Relaxed surfaces of CdC2N4H8S2Br2 (Pnma)

Miller indices refer to the conventional cell with roughly a = 13.1 Å, b = 13.5 Å, c = 6.0 Å. A slab's termination, or an adsorbate's site, needn't be the most stable one. Unless it was free, the lattice is the bulk crystal's, which may come from another functional.

A (100) slab (8 Br, 8 C, 4 Cd, 32 H, 16 N and 8 S atoms), relaxed in r2SCAN+rVV10:
76
Lattice="5.9074 0 0 0 13.6925 0 0 0 24.1361" pbc="T T F"
S 0.842 7.939 7.107
S 0.842 12.599 7.107
H 3.709 7.997 7.249
H 3.709 12.542 7.249
C 2.081 0.087 7.305
C 2.081 6.759 7.305
N 3.374 7.044 7.338
N 3.374 13.495 7.338
N 1.718 1.363 7.414
H 0.745 1.631 7.428
H 0.745 5.215 7.428
N 1.718 5.483 7.414
Br 4.304 10.269 7.416
H 4.053 0.536 7.482
H 2.423 2.086 7.514
Br 4.609 3.423 7.516
H 2.423 4.76 7.514
H 4.053 6.31 7.482
Cd 1.665 10.269 7.723
Cd 4.563 3.423 10.237
H 0.997 7.398 10.337
H 0.997 13.141 10.337
N 0.313 0.19 10.41
N 0.313 6.656 10.41
Br 1.541 10.269 10.43
H 0.651 1.145 10.463
H 0.651 5.701 10.463
C 4.934 6.947 10.545
H 5.272 8.955 10.507
H 5.272 11.584 10.507
C 4.934 13.592 10.545
Br 1.291 3.423 10.634
N 4.571 8.223 10.55
N 4.571 12.316 10.55
S 3.696 1.086 10.708
S 3.696 5.76 10.708
H 3.608 8.487 10.694
H 3.608 12.052 10.694
H 2.3 1.641 13.443
H 2.3 5.205 13.443
S 2.212 7.932 13.428
S 2.212 12.607 13.428
Br 4.616 10.269 13.502
C 0.973 0.101 13.591
N 1.336 1.377 13.586
H 0.635 2.109 13.629
H 0.635 4.737 13.629
N 1.336 5.47 13.586
C 0.973 6.746 13.591
Br 4.367 3.423 13.706
N 5.594 7.036 13.726
H 5.257 7.991 13.674
H 5.257 12.547 13.674
N 5.594 13.502 13.726
H 4.911 0.552 13.799
H 4.911 6.295 13.799
Cd 1.344 10.269 13.899
Cd 4.242 3.423 16.413
H 3.485 8.932 16.622
Br 1.298 10.269 16.62
H 3.485 11.607 16.622
Br 1.604 3.423 16.72
H 1.855 7.383 16.654
N 4.19 8.21 16.722
H 5.162 8.477 16.708
H 5.162 12.061 16.708
N 4.19 12.329 16.722
H 1.855 13.156 16.654
N 2.534 0.198 16.798
N 2.534 6.649 16.798
C 3.826 6.934 16.831
C 3.826 13.605 16.831
H 2.199 1.151 16.887
H 2.199 5.695 16.887
S 5.065 1.093 17.029
S 5.065 5.753 17.029

A (210) slab (16 Br, 16 C, 8 Cd, 64 H, 32 N and 16 S atoms), relaxed in r2SCAN+rVV10 with the first 68 atoms held:
152
Lattice="5.9074 0 0 0 30.06 0 0 0 25.4268" pbc="T T F"
S 2.193 12.88 10.646
S 0.761 27.91 10.646
H 0.668 5.51 10.792
H 2.286 20.54 10.792
H 5.24 13.055 10.859
H 3.621 28.085 10.859
N 0.333 4.618 11.141
S 3.715 5.555 11.064
N 2.62 19.648 11.141
S 5.146 20.585 11.064
C 0.952 11.885 11.308
N 5.574 12.205 11.299
C 2.002 26.915 11.308
N 3.287 27.235 11.299
H 1.018 3.908 11.366
C 4.955 4.4 11.375
H 1.935 18.938 11.366
C 3.906 19.43 11.375
H 4.889 11.567 11.684
H 3.972 26.597 11.684
H 2.274 10.424 11.831
H 0.68 25.454 11.831
N 4.594 3.224 11.876
N 1.313 10.732 11.861
N 4.267 18.254 11.876
N 1.641 25.762 11.861
H 5.3 2.545 12.142
H 3.633 3.043 12.128
H 3.561 17.575 12.142
H 5.228 18.073 12.128
H 0.607 10.084 12.196
H 2.346 25.114 12.196
Br 1.573 1.299 12.59
Br 1.38 16.329 12.59
Br 4.334 8.925 12.837
Br 4.527 23.956 12.837
H 5.3 0.14 13.231
H 3.561 15.17 13.231
H 2.274 7.181 13.299
H 0.607 7.679 13.284
H 0.68 22.211 13.299
H 2.346 22.709 13.284
N 1.313 7 13.551
N 4.267 14.522 13.566
H 5.228 14.831 13.596
N 1.641 22.03 13.551
N 4.594 29.552 13.566
H 3.633 29.861 13.596
H 1.935 13.687 13.743
H 1.018 28.717 13.743
C 0.952 5.824 14.052
H 4.889 6.316 14.061
N 2.62 13.05 14.127
C 3.906 13.369 14.118
C 2.002 20.854 14.052
H 3.972 21.346 14.061
N 0.333 28.08 14.127
C 4.955 28.399 14.118
N 5.574 5.607 14.286
N 3.287 20.637 14.286
S 2.193 4.67 14.363
S 0.761 19.7 14.363
H 5.24 4.715 14.634
H 2.286 12.2 14.568
H 3.621 19.745 14.634
H 0.668 27.23 14.568
S 5.146 12.374 14.781
S 3.715 27.404 14.781
Br 4.577 5.991 7.156
Br 4.284 21.021 7.156
H 2.324 5.093 7.626
H 0.63 20.123 7.626
H 0.643 4.634 7.72
H 2.311 19.664 7.72
N 1.618 4.401 7.867
N 1.335 19.431 7.867
H 5.362 12.66 8.02
H 3.499 27.69 8.02
H 1.064 10.981 8.062
N 4.653 11.951 8.134
H 1.889 26.011 8.062
N 4.208 26.981 8.134
C 1.992 3.209 8.307
H 3.953 3.717 8.303
N 0.347 10.321 8.322
C 0.962 18.239 8.307
H 4.908 18.747 8.303
N 2.606 25.351 8.322
N 3.282 2.984 8.507
C 4.996 10.701 8.481
H 3.766 12.292 8.474
N 5.579 18.014 8.507
C 3.865 25.731 8.481
H 5.095 27.322 8.474
S 0.758 2.023 8.574
S 2.195 17.053 8.574
H 0.666 9.423 8.679
H 2.288 24.453 8.679
H 3.625 2.071 8.774
H 5.236 17.101 8.774
S 3.752 9.687 9.076
S 5.109 24.717 9.076
Cd 4.583 7.29 9.425
Cd 4.278 22.32 9.425
Br 4.655 14.978 9.677
Br 4.206 30.008 9.677
Br 1.265 7.647 10.045
Br 1.689 22.677 10.045
Cd 1.585 0.251 10.159
Cd 1.368 15.281 10.159
Cd 4.322 9.973 15.267
Cd 4.539 25.003 15.267
Br 4.643 2.578 15.382
Br 4.218 17.608 15.382
Br 1.701 10.277 15.75
Br 1.253 25.307 15.75
Cd 1.324 2.934 16.002
Cd 1.63 17.964 16.002
S 2.156 0.538 16.351
S 0.798 15.568 16.351
H 5.242 0.801 16.748
H 2.283 8.153 16.653
H 3.619 15.831 16.748
H 0.671 23.183 16.653
N 2.626 7.24 16.92
S 5.149 8.202 16.853
C 2.042 14.553 16.945
N 0.328 22.27 16.92
S 3.712 23.232 16.853
C 0.911 29.583 16.945
H 0.812 12.963 16.952
H 2.142 27.993 16.952
H 1.954 6.507 17.123
C 3.915 7.015 17.12
N 3.301 14.933 17.105
H 0.999 21.537 17.123
C 4.946 22.045 17.12
N 5.56 29.963 17.105
N 1.699 13.303 17.293
N 1.255 28.333 17.293
H 2.409 12.594 17.406
H 4.018 14.274 17.364
H 0.545 27.624 17.406
H 4.843 29.304 17.364
N 4.289 5.824 17.559
N 4.572 20.854 17.559
H 5.264 5.59 17.707
H 3.597 20.62 17.707
H 3.584 5.131 17.801
H 5.278 20.161 17.801
Br 1.33 4.234 18.271
Br 1.623 19.264 18.271
